Relaxed structures from a DFT study of C on Ga's site at the As core of the 90° Shockley partial in GaAs (F-43m)

They can include metastable forms and reference structures, such as a clean host or a free molecule. Learned potentials proposed many of the starting structures, and made any amorphous part.

The defect in the dipole's cell (As288CGa287, charge -3), relaxed in r2SCAN:
576
Lattice="19.6274 -19.6999 0.0151 21.968 19.6999 -0.0305 0 0 16.0337" pbc="T T T"
As 20.431 -16.83 0.011
Ga 22.719 -15.998 0.011
As 22.621 -13.539 0.007
Ga 17.977 -12.732 0.008
As 10.987 -10.321 0.026
As 17.962 -10.268 0.006
As 20.324 -6.984 0.002
Ga 29.512 -6.181 -0.005
Ga 8.604 -6.128 0.014
As 29.58 -3.751 -0.005
As 8.511 -3.667 0.017
As 22.762 -3.697 -0.004
Ga 3.806 -2.861 0.02
Ga 18.196 -2.877 -0.004
Ga 31.862 -2.907 0.043
As 18.534 -0.431 -0.005
As 38.199 -0.445 -0.001
As 35.407 2.731 -0.016
As 28.115 2.849 -0.007
As 21.14 2.868 -0.011
Ga 30.531 3.602 0.024
Ga 23.475 3.701 -0.01
Ga 16.644 3.754 -0.008
As 30.579 6.091 0.014
As 16.714 6.189 -0.009
As 23.585 6.161 -0.011
Ga 32.943 6.855 0.014
Ga 19.009 6.995 -0.016
Ga 25.918 6.977 -0.006
As 19.028 9.44 -0.018
As 25.949 9.44 -0.011
Ga 14.437 10.237 0.003
Ga 21.321 10.279 -0.012
Ga 28.278 10.257 -0.002
As 14.409 12.668 0.024
As 21.277 12.735 -0.009
As 28.251 12.724 -0.013
Ga 16.677 13.532 0.011
Ga 23.58 13.552 -0.015
As 23.47 16.007 -0.014
Ga 18.84 16.809 -0.01
As 36.211 -3.733 0.055
As 3.43 -0.412 0.098
Ga 1.07 0.406 0.056
Ga 7.914 0.401 0.06
As 32.399 -0.559 0.191
Ga 35.837 0.266 0.157
Ga 13.888 0.621 0.268
Ga 11.648 0.613 1.3
As 12.246 -3.579 1.85
Ga 12.182 -6.066 1.94
As 28.727 -0.46 1.942
As 10.97 2.936 1.891
Ga 8.712 7.035 1.938
As 16.988 -16.814 1.992
Ga 19.288 -15.99 2.011
As 19.165 -13.54 2.009
As 26.054 -13.493 1.984
Ga 14.447 -12.805 2.021
Ga 21.47 -12.715 2.008
As 14.461 -10.306 2.011
As 21.439 -10.262 2.004
As 28.323 -10.233 1.977
Ga 16.79 -9.459 2.014
Ga 30.635 -9.46 1.984
Ga 9.827 -9.422 2.021
Ga 23.743 -9.427 2.002
As 16.839 -6.985 2.017
As 23.774 -6.978 1.999
As 30.64 -7.034 1.985
As 9.836 -6.919 2.012
Ga 19.176 -6.164 2.009
Ga 26.082 -6.161 1.989
Ga 32.92 -6.181 2.047
As 5.032 -3.666 2.025
As 19.305 -3.702 2.016
As 26.172 -3.713 1.987
Ga 21.645 -2.864 2.003
Ga 28.478 -2.904 1.976
Ga 14.689 -2.817 1.976
As 21.926 -0.412 2.012
Ga 17.502 0.405 2.027
Ga 24.265 0.43 1.989
Ga 39.21 0.437 1.998
As 31.685 2.689 2.035
As 4.244 2.878 2
As 17.717 2.864 1.996
As 24.614 2.877 2
Ga 34.152 3.343 2.01
Ga 20.021 3.695 1.998
Ga 26.99 3.68 2.007
Ga 6.496 3.765 1.959
Ga 13.213 3.828 1.962
As 34.117 5.93 2.026
As 13.272 6.247 1.989
As 20.131 6.152 1.99
As 27.078 6.15 2.002
Ga 29.435 6.936 2.023
Ga 15.578 6.993 1.994
Ga 22.44 6.988 1.993
As 15.587 9.426 1.999
As 22.476 9.448 1.99
As 29.463 9.427 2.003
Ga 17.881 10.239 1.989
Ga 24.791 10.276 1.992
As 17.846 12.677 1.984
As 24.766 12.738 1.989
Ga 20.112 13.552 2.002
Ga 27.084 13.572 1.994
As 19.999 16.012 2.005
Ga 22.28 16.826 1.995
As 21.921 19.278 2.042
As 32.895 -3.746 2.091
Ga 7.352 -2.792 2.063
Ga 35.127 -2.765 2.075
As 15.211 -0.404 2.056
Ga 31.103 0.234 2.101
Ga 4.654 0.428 2.069
As 7.039 -0.336 2.204
As 34.816 -0.312 2.38
As 11.757 -0.362 3.63
Ga 11.197 -2.754 3.91
Ga 27.682 0.379 3.941
Ga 9.859 3.812 3.921
As 9.85 6.244 3.935
As 20.445 -16.816 4.022
Ga 22.735 -15.989 4.023
As 15.656 -13.62 4.017
As 22.623 -13.538 4.013
Ga 17.978 -12.76 4.016
Ga 24.914 -12.71 4.004
As 10.989 -10.303 4.019
As 17.962 -10.29 4.012
As 24.876 -10.264 4.002
Ga 20.283 -9.454 4.009
Ga 27.173 -9.456 3.987
Ga 13.304 -9.414 4
As 20.329 -6.994 4.008
As 27.175 -7.027 3.993
As 13.326 -6.918 3.98
Ga 29.486 -6.294 3.984
Ga 22.646 -6.154 4.003
Ga 15.681 -6.122 4.018
Ga 8.682 -6.013 4.021
As 29.479 -3.889 3.969
As 36.243 -3.812 3.973
As 15.779 -3.653 4.029
As 22.769 -3.699 4.003
As 8.707 -3.5 4.029
Ga 3.794 -2.872 4.019
Ga 18.162 -2.857 4.019
Ga 25.09 -2.869 3.993
Ga 38.421 -2.834 4.007
As 3.457 -0.415 4.024
As 25.355 -0.418 3.996
As 37.954 -0.304 4.012
C 35.948 0.341 3.998
Ga 1.142 0.43 4.009
Ga 14.056 0.395 4.044
Ga 20.843 0.419 4.042
As 35.562 2.467 4.002
As 28.152 2.82 4.009
As 14.283 2.872 3.951
As 21.145 2.871 4.005
As 7.575 3.005 3.99
Ga 30.596 3.556 4.04
Ga 37.785 3.603 3.991
Ga 16.581 3.681 3.993
Ga 23.478 3.708 4.002
As 16.685 6.135 3.994
As 30.602 6.063 4.032
As 23.592 6.172 3.997
Ga 32.954 6.886 3.988
Ga 12.141 7.034 3.991
Ga 18.986 6.96 3.995
Ga 25.925 6.997 3.997
As 19.019 9.41 3.991
As 12.134 9.459 3.992
As 25.971 9.468 3.995
Ga 14.441 10.223 4.001
Ga 21.313 10.256 3.994
Ga 28.306 10.303 3.996
As 14.423 12.65 4.009
As 21.281 12.713 3.99
As 28.311 12.788 3.992
Ga 16.704 13.455 3.991
Ga 23.58 13.538 3.991
As 23.47 15.992 3.988
Ga 31.711 -3.019 4.103
As 18.502 -0.411 4.083
Ga 8.075 0.615 4.291
As 31.229 -0.623 4.519
Ga 10.312 0.603 5.325
As 35.046 -0.363 5.68
As 28.964 -0.584 5.778
Ga 35.152 -2.894 5.918
As 10.941 2.93 5.902
Ga 19.298 -15.99 6.038
As 19.169 -13.538 6.026
As 26.051 -13.491 6.023
Ga 14.506 -12.74 6.014
Ga 21.474 -12.715 6.02
As 14.487 -10.263 6
As 21.441 -10.26 6.016
As 28.324 -10.237 5.992
Ga 9.827 -9.42 6.018
Ga 16.814 -9.441 6.013
Ga 23.744 -9.428 6.005
Ga 30.628 -9.444 6.013
As 16.858 -6.977 6.008
As 23.775 -6.979 6.008
As 30.633 -7.014 6.012
As 9.835 -6.919 6.023
Ga 19.192 -6.158 6.012
Ga 26.086 -6.174 6.001
Ga 32.94 -6.239 6.031
Ga 12.179 -6.065 6.004
As 5.008 -3.694 6.014
As 19.324 -3.702 6.009
As 26.168 -3.729 6.002
As 12.232 -3.574 6.003
Ga 28.478 -2.975 5.964
Ga 21.664 -2.865 6.011
Ga 7.314 -2.812 6.014
As 21.984 -0.417 6.023
Ga 24.311 0.432 6.012
Ga 39.272 0.439 5.981
As 4.237 2.885 6.019
As 17.691 2.862 6.007
As 24.624 2.883 6.003
Ga 34.296 3.55 5.998
Ga 13.232 3.724 5.965
Ga 20.009 3.687 6.003
Ga 26.992 3.691 5.985
Ga 6.5 3.767 6.02
As 20.123 6.146 6.002
As 34.182 6.056 5.973
As 13.258 6.174 5.982
As 27.08 6.159 5.999
Ga 8.716 7.024 5.958
Ga 15.559 6.966 5.995
Ga 22.434 6.982 5.998
Ga 29.432 6.957 6.005
As 15.582 9.404 5.998
As 22.472 9.441 5.998
As 29.461 9.441 6
Ga 17.879 10.222 5.996
Ga 24.786 10.266 5.997
As 17.856 12.663 5.989
As 24.757 12.724 5.995
Ga 20.121 13.549 5.983
Ga 27.072 13.552 5.99
As 20.014 16.015 5.971
Ga 22.298 16.833 5.987
As 21.994 19.293 5.973
As 16.998 -16.814 6.056
As 32.92 -3.805 6.051
Ga 14.642 -2.787 6.056
As 6.758 -0.4 6.097
Ga 4.479 0.42 6.063
Ga 17.317 0.417 6.079
Ga 32.694 0.414 6.148
As 31.931 2.79 6.053
As 14.924 -0.334 6.199
As 10.202 -0.388 7.635
Ga 36.001 0.381 7.84
As 36.254 -3.768 7.946
Ga 10.819 -2.778 7.911
Ga 27.93 0.408 7.917
Ga 9.874 3.782 7.923
As 20.439 -16.823 8.049
Ga 22.726 -15.992 8.038
As 15.683 -13.535 8.034
As 22.627 -13.533 8.027
Ga 18.001 -12.714 8.034
Ga 24.909 -12.666 8.015
As 10.994 -10.295 8.019
As 17.975 -10.252 8.025
As 24.889 -10.222 8.012
Ga 13.318 -9.438 8.009
Ga 20.295 -9.432 8.022
Ga 27.195 -9.412 7.997
As 13.36 -6.958 7.987
As 20.337 -6.973 8.021
As 27.225 -6.967 8.005
Ga 29.535 -6.165 8.016
Ga 8.604 -6.126 8.029
Ga 15.708 -6.149 8.015
Ga 22.658 -6.143 8.016
As 8.51 -3.665 8.034
As 15.837 -3.69 8.011
As 22.788 -3.686 8.016
As 29.604 -3.717 8.002
Ga 3.815 -2.861 8.031
Ga 18.2 -2.872 8.018
Ga 25.117 -2.851 8.008
As 18.539 -0.426 8.02
As 25.516 -0.411 7.952
As 38.288 -0.439 8.008
Ga 20.867 0.418 8.012
As 35.464 2.803 8.034
As 7.631 2.885 8.001
As 21.141 2.871 8.009
As 28.197 2.858 7.962
As 14.358 3.003 8.002
Ga 30.617 3.604 8.027
Ga 23.476 3.706 8.002
Ga 37.758 3.707 8.027
Ga 16.64 3.756 8.009
As 30.608 6.095 7.996
As 9.844 6.218 7.957
As 16.711 6.19 8.006
As 23.584 6.165 8.004
Ga 32.961 6.895 7.988
Ga 12.14 7.004 7.984
Ga 19.007 6.995 8.006
Ga 25.917 6.979 8.002
As 12.137 9.436 7.994
As 19.029 9.439 8.007
As 25.949 9.443 8.003
Ga 14.445 10.209 8.002
Ga 21.322 10.277 7.998
Ga 28.278 10.263 8.004
As 14.429 12.636 8.015
As 21.284 12.732 7.994
As 28.251 12.728 8.001
Ga 16.702 13.489 7.972
Ga 23.586 13.551 7.999
As 23.48 16.005 7.996
Ga 18.876 16.799 7.996
Ga 31.934 -2.995 8.115
As 3.457 -0.41 8.102
Ga 1.112 0.416 8.056
Ga 7.913 0.401 8.078
Ga 13.884 0.621 8.287
As 32.548 -0.605 8.436
Ga 11.644 0.613 9.318
As 34.774 -0.614 9.687
As 12.245 -3.576 9.867
As 10.97 2.936 9.909
As 19.168 -13.536 10.037
As 26.05 -13.494 10.004
Ga 14.462 -12.765 10.038
Ga 21.474 -12.711 10.03
As 14.468 -10.276 10.026
As 21.449 -10.255 10.024
As 28.313 -10.237 9.999
Ga 30.618 -9.465 10.012
Ga 9.829 -9.42 10.032
Ga 16.8 -9.442 10.032
Ga 23.753 -9.416 10.021
As 16.848 -6.971 10.035
As 23.794 -6.965 10.018
As 30.615 -7.039 10.02
As 9.837 -6.918 10.026
Ga 19.187 -6.153 10.027
Ga 12.183 -6.063 9.957
Ga 26.104 -6.14 10.011
As 5.028 -3.667 10.044
As 19.321 -3.693 10.033
As 26.219 -3.689 10.009
Ga 35.13 -3.027 9.97
Ga 21.666 -2.855 10.019
Ga 28.541 -2.887 10.023
Ga 14.688 -2.815 9.994
As 21.993 -0.407 10.012
As 28.871 -0.443 9.979
Ga 17.498 0.41 10.044
Ga 24.367 0.423 9.977
Ga 39.283 0.421 10.05
As 4.244 2.877 10.026
As 17.716 2.87 10.013
As 24.636 2.877 9.993
Ga 34.123 3.523 10.028
Ga 20.021 3.702 10.015
Ga 27.011 3.671 9.989
Ga 6.495 3.764 9.981
Ga 13.212 3.828 9.979
As 34.106 6.039 10.007
As 27.09 6.145 9.995
As 13.272 6.246 10.007
As 20.129 6.16 10.013
Ga 29.441 6.949 10.009
Ga 8.708 7.031 9.959
Ga 15.579 6.993 10.011
Ga 22.44 6.993 10.008
As 15.586 9.424 10.014
As 29.464 9.436 10.004
As 22.473 9.453 10.007
Ga 17.873 10.256 10.005
Ga 24.79 10.276 10.008
As 17.834 12.7 10
As 24.763 12.738 10.008
Ga 20.119 13.529 10.004
Ga 27.082 13.57 10.011
As 20.018 15.976 10.005
Ga 22.29 16.819 10.003
As 21.976 19.275 10.022
As 16.97 -16.826 10.056
Ga 19.271 -15.991 10.05
Ga 32.923 -6.312 10.054
As 32.903 -3.913 10.117
Ga 7.35 -2.795 10.082
As 15.208 -0.402 10.073
Ga 4.651 0.426 10.093
As 31.69 2.774 10.069
As 7.037 -0.338 10.224
Ga 31.19 0.333 10.256
As 11.753 -0.362 11.648
Ga 11.194 -2.755 11.928
Ga 9.86 3.809 11.939
As 20.439 -16.823 12.049
Ga 22.729 -15.989 12.046
As 15.652 -13.584 12.038
As 22.626 -13.535 12.033
Ga 17.974 -12.741 12.037
Ga 24.917 -12.699 12.023
As 10.987 -10.29 12.038
As 17.967 -10.276 12.03
As 24.887 -10.248 12.021
Ga 13.302 -9.407 12.023
Ga 20.288 -9.445 12.027
Ga 27.185 -9.422 12.009
As 20.339 -6.985 12.024
As 27.208 -6.982 12.016
As 13.327 -6.913 11.999
Ga 29.513 -6.187 12.025
Ga 15.682 -6.119 12.036
Ga 22.658 -6.143 12.02
Ga 8.682 -6.02 12.042
As 29.582 -3.755 12.031
As 36.235 -3.757 12.029
As 15.781 -3.65 12.045
As 22.793 -3.689 12.016
As 8.704 -3.504 12.049
Ga 3.785 -2.876 12.04
Ga 18.166 -2.854 12.03
Ga 25.122 -2.853 12.015
As 3.446 -0.42 12.047
As 25.434 -0.406 12.004
As 38.072 -0.446 11.965
Ga 1.123 0.418 12.041
Ga 20.866 0.418 12.033
Ga 27.787 0.411 12.006
As 35.358 2.753 12.016
As 14.285 2.873 11.967
As 21.155 2.871 12.012
As 28.133 2.86 12.016
As 7.577 3.002 12.008
Ga 37.684 3.644 12.016
Ga 16.582 3.688 12.011
Ga 23.491 3.705 12.004
As 16.683 6.144 12.016
As 30.581 6.117 12.033
As 9.849 6.241 11.952
As 23.599 6.17 12.007
Ga 32.936 6.906 12.022
Ga 12.14 7.033 12.008
Ga 18.981 6.977 12.015
Ga 25.935 6.988 12.004
As 19.007 9.432 12.015
As 12.135 9.457 12.01
As 25.973 9.462 12.007
Ga 14.447 10.211 12.026
Ga 21.309 10.258 12.013
Ga 28.308 10.298 12.011
As 14.429 12.627 12.046
As 21.271 12.711 12.014
As 28.31 12.784 12.009
Ga 16.689 13.509 12.012
Ga 23.57 13.537 12.011
As 23.459 15.99 12.011
Ga 18.85 16.819 12
Ga 31.86 -2.905 12.101
As 18.516 -0.409 12.087
Ga 35.607 0.274 12.068
Ga 14.053 0.396 12.06
Ga 30.535 3.638 12.072
As 32.354 -0.546 12.151
Ga 8.068 0.612 12.314
Ga 10.308 0.601 13.344
As 10.943 2.927 13.92
As 16.938 -16.844 14.044
Ga 19.245 -16.009 14.044
As 19.155 -13.549 14.041
As 26.047 -13.496 14.04
Ga 14.446 -12.778 14.036
Ga 21.464 -12.721 14.037
As 14.463 -10.288 14.021
As 21.44 -10.262 14.032
As 28.315 -10.245 14.009
Ga 16.795 -9.456 14.03
Ga 30.615 -9.451 14.025
Ga 9.829 -9.43 14.05
Ga 23.745 -9.421 14.022
As 16.849 -6.988 14.024
As 23.784 -6.969 14.025
As 30.615 -7.029 14.029
As 9.836 -6.926 14.046
Ga 19.185 -6.165 14.025
Ga 12.178 -6.068 14.024
Ga 26.094 -6.142 14.02
As 5.001 -3.697 14.036
As 19.32 -3.707 14.019
As 26.202 -3.693 14.025
As 12.232 -3.575 14.02
Ga 21.661 -2.868 14.016
Ga 28.517 -2.874 14.029
Ga 7.308 -2.814 14.034
As 21.98 -0.42 14.02
As 28.858 -0.44 14.021
Ga 24.304 0.431 13.998
Ga 39.212 0.393 13.986
As 4.238 2.879 14.035
As 17.696 2.864 14.021
As 24.615 2.882 14.016
Ga 34.096 3.485 14.039
Ga 13.234 3.723 13.981
Ga 20.016 3.687 14.013
Ga 26.977 3.697 14.02
Ga 6.5 3.763 14.036
As 34.097 6.014 14.023
As 20.127 6.148 14.013
As 13.26 6.173 13.998
As 27.077 6.163 14.019
Ga 8.711 7.019 13.972
Ga 15.559 6.973 14.021
Ga 22.44 6.98 14.014
Ga 29.428 6.964 14.037
As 15.577 9.413 14.034
As 22.47 9.441 14.016
As 29.458 9.445 14.024
Ga 17.864 10.258 14.021
Ga 24.787 10.261 14.013
As 17.823 12.706 14.03
As 24.752 12.721 14.013
Ga 20.108 13.539 14.016
Ga 27.069 13.547 14.009
As 20.002 15.988 14.014
Ga 22.277 16.829 14.014
As 21.96 19.285 14.009
Ga 32.911 -6.252 14.055
As 32.908 -3.855 14.083
Ga 35.132 -2.901 14.059
Ga 14.643 -2.787 14.072
As 6.746 -0.402 14.121
Ga 4.462 0.413 14.089
Ga 17.324 0.417 14.085
As 31.674 2.727 14.065
As 34.685 -0.533 14.178
As 14.928 -0.334 14.212
Ga 31.272 0.228 14.177
As 10.203 -0.39 15.653
Ga 10.82 -2.78 15.928
Ga 9.876 3.783 15.939
As 15.657 -13.564 16.041
Ga 24.903 -12.672 16.03
As 24.881 -10.231 16.028
Ga 13.307 -9.455 16.032
Ga 20.282 -9.442 16.035
Ga 27.185 -9.421 16.012
As 13.355 -6.971 16.006
As 27.208 -6.982 16.022
Ga 15.702 -6.157 16.032
Ga 22.644 -6.152 16.029
As 15.834 -3.697 16.026
Ga 25.083 -2.859 16.018
As 25.362 -0.41 16.015
Ga 20.859 0.416 16.014
Ga 27.698 0.406 15.968
As 7.634 2.885 16.015
As 14.361 3.003 16.018
Ga 37.689 3.672 16.013
As 9.846 6.218 15.971
Ga 12.143 7.004 15.998
As 12.139 9.434 16.001
